Relaxed point defects in RbYTe2 (R-3m)

Each is one defect in a periodic cell, named by the atoms that it adds and removes. Nearby atoms may have rearranged, and its site needn't be the most stable one. Unless it was free, the lattice is the bulk crystal's, which may come from another functional.

Te in place of one Y atom (Rb23Te47Y22, charge +1), relaxed in r2SCAN+rVV10:
92
Lattice="-13.4666 2.5916 -8.4343 -11.2222 -11.6624 0 -13.4666 5.1833 8.4343" pbc="T T T"
Rb -24.685 -9.057 -8.422
Te -26.937 -7.771 -5.919
Te -22.444 -7.776 -5.915
Te -24.687 -3.879 -5.916
Te -20.198 -3.881 -5.912
Te -15.709 -3.896 -5.916
Te -17.959 0 -5.915
Te -13.468 -0.001 -5.917
Y -29.175 -6.479 -4.22
Y -24.687 -6.477 -4.219
Y -20.197 -6.478 -4.218
Y -15.715 -6.48 -4.212
Y -26.93 -2.598 -4.223
Y -22.44 -2.591 -4.222
Y -17.953 -2.593 -4.214
Y -13.467 -2.595 -4.216
Y -20.195 1.293 -4.211
Y -15.71 1.296 -4.216
Y -11.221 1.294 -4.217
Y -6.737 1.297 -4.22
Te -20.195 -9.073 -2.518
Te -15.704 -9.09 -2.508
Te -31.436 -5.173 -2.507
Te -26.939 -5.182 -2.516
Te -22.444 -5.175 -2.52
Te -17.952 -5.187 -2.519
Te -13.468 -5.191 -2.518
Te -29.167 -1.286 -2.504
Te -24.693 -1.291 -2.507
Te -20.202 -1.293 -2.52
Te -15.709 -1.298 -2.516
Te -11.217 -1.301 -2.517
Te -6.721 -1.292 -2.499
Te -22.448 2.598 -2.517
Te -17.958 2.598 -2.517
Te -13.465 2.592 -2.515
Rb -22.424 -7.766 -0.014
Rb -17.949 -7.767 0.003
Rb -13.455 -7.77 0
Rb -8.981 -7.769 0
Rb -33.676 -3.895 0.017
Rb -29.179 -3.896 0.009
Rb -24.693 -3.901 -0.012
Rb -20.192 -3.887 -0.014
Rb -15.705 -3.895 0.002
Rb -11.231 -3.892 -0.001
Rb -6.736 -3.897 -0.002
Rb -31.426 0 0.009
Rb -26.927 0.014 0.012
Rb -22.44 0.005 -0.009
Rb -17.945 0.006 -0.018
Rb -13.469 -0.016 -0.013
Rb -9.001 0.01 -0.015
Rb -4.468 -0.012 0.015
Rb -29.197 3.873 0.015
Rb -24.678 3.881 0.014
Rb -20.198 3.887 0.001
Rb -15.722 3.891 -0.011
Te -20.2 -6.479 2.52
Te -15.71 -6.478 2.518
Te -31.417 -2.597 2.521
Te -26.928 -2.599 2.514
Te -22.453 -2.601 2.506
Te -17.953 -2.573 2.509
Te -13.465 -2.587 2.52
Te -8.981 -2.574 2.507
Te -24.683 1.293 2.515
Te -20.185 1.282 2.507
Te -6.745 1.288 2.5
Te -22.439 5.179 2.515
Te -17.951 5.177 2.52
Te -24.691 -6.536 2.555
Te -15.666 1.319 2.557
Te -11.268 1.321 2.559
Y -17.946 -5.181 4.21
Y -26.952 -5.146 4.215
Y -22.426 -5.148 4.216
Y -24.691 -1.29 4.224
Y -20.209 -1.299 4.226
Y -15.73 -1.333 4.219
Y -11.198 -1.337 4.22
Y -22.446 2.591 4.218
Y -18 2.589 4.22
Te -13.466 2.59 4.216
Y -8.931 2.59 4.216
Te -24.686 -3.892 5.918
Te -20.202 -3.908 5.926
Te -22.444 -0.001 5.917
Te -17.957 -0.006 5.917
Te -13.463 0.055 5.875
Te -15.666 3.862 5.876
Te -11.262 3.858 5.876

One Rb vacancy (Rb22Te46Y23, charge -1), relaxed in r2SCAN+rVV10:
91
Lattice="-13.4666 2.5916 -8.4343 -11.2222 -11.6624 0 -13.4666 5.1833 8.4343" pbc="T T T"
Te -26.915 -7.788 -5.887
Te -22.471 -7.792 -5.894
Te -24.689 -3.889 -5.91
Te -20.215 -3.897 -5.927
Te -15.715 -3.87 -5.927
Te -17.964 0.001 -5.912
Te -13.472 0.023 -5.884
Y -29.159 -6.495 -4.216
Y -24.692 -6.502 -4.217
Y -20.231 -6.5 -4.226
Y -15.717 -6.477 -4.23
Y -26.929 -2.595 -4.215
Y -22.447 -2.595 -4.218
Y -17.963 -2.593 -4.221
Y -13.463 -2.57 -4.217
Y -20.204 1.302 -4.212
Y -15.7 1.302 -4.213
Y -11.241 1.302 -4.215
Y -6.732 1.296 -4.217
Te -20.192 -9.081 -2.508
Te -15.708 -9.068 -2.531
Te -31.428 -5.178 -2.514
Te -26.934 -5.171 -2.506
Te -22.448 -5.172 -2.51
Te -17.966 -5.19 -2.526
Te -13.471 -5.197 -2.516
Te -29.174 -1.295 -2.516
Te -24.687 -1.289 -2.512
Te -20.209 -1.295 -2.513
Te -15.722 -1.308 -2.501
Te -11.208 -1.303 -2.499
Te -6.712 -1.292 -2.505
Te -22.461 2.603 -2.511
Te -17.968 2.586 -2.498
Te -13.469 2.59 -2.478
Rb -13.401 -7.883 -0.004
Rb -9.032 -7.883 -0.004
Rb -22.428 -7.777 0
Rb -17.932 -7.788 -0.003
Rb -33.784 -3.885 -0.005
Rb -29.201 -3.879 -0.007
Rb -24.687 -3.872 0.005
Rb -20.188 -3.88 -0.003
Rb -15.705 -3.91 0
Rb -11.222 -3.904 0.003
Rb -6.727 -3.891 0.007
Rb -31.425 0.003 -0.007
Rb -26.93 0.016 -0.004
Rb -22.447 0.023 0
Rb -17.965 -0.007 0.002
Rb -13.465 -0.015 -0.005
Rb -8.951 -0.009 0.008
Rb -4.368 -0.002 0.005
Rb -20.22 3.901 0.002
Rb -15.725 3.89 0
Rb -29.12 3.994 0.004
Rb -24.752 3.995 0.004
Te -24.685 -6.478 2.478
Te -20.183 -6.473 2.497
Te -15.691 -6.491 2.511
Te -31.441 -2.596 2.505
Te -26.945 -2.584 2.499
Te -22.432 -2.579 2.501
Te -17.944 -2.592 2.512
Te -13.467 -2.599 2.512
Te -8.979 -2.593 2.516
Te -24.683 1.309 2.516
Te -20.187 1.303 2.526
Te -15.705 1.285 2.51
Te -11.218 1.283 2.505
Te -6.724 1.29 2.514
Te -22.445 5.181 2.531
Te -17.961 5.194 2.509
Y -26.912 -5.189 4.215
Y -22.452 -5.189 4.212
Y -17.949 -5.189 4.212
Y -24.69 -1.317 4.217
Y -20.19 -1.294 4.22
Y -15.707 -1.293 4.218
Y -11.224 -1.293 4.215
Y -22.436 2.59 4.23
Y -17.922 2.612 4.226
Y -13.461 2.614 4.217
Y -8.993 2.607 4.216
Te -24.681 -3.911 5.883
Te -20.189 -3.888 5.912
Te -22.438 -0.017 5.927
Te -17.937 0.01 5.927
Te -13.465 0.001 5.91
Te -15.682 3.904 5.894
Te -11.238 3.901 5.886
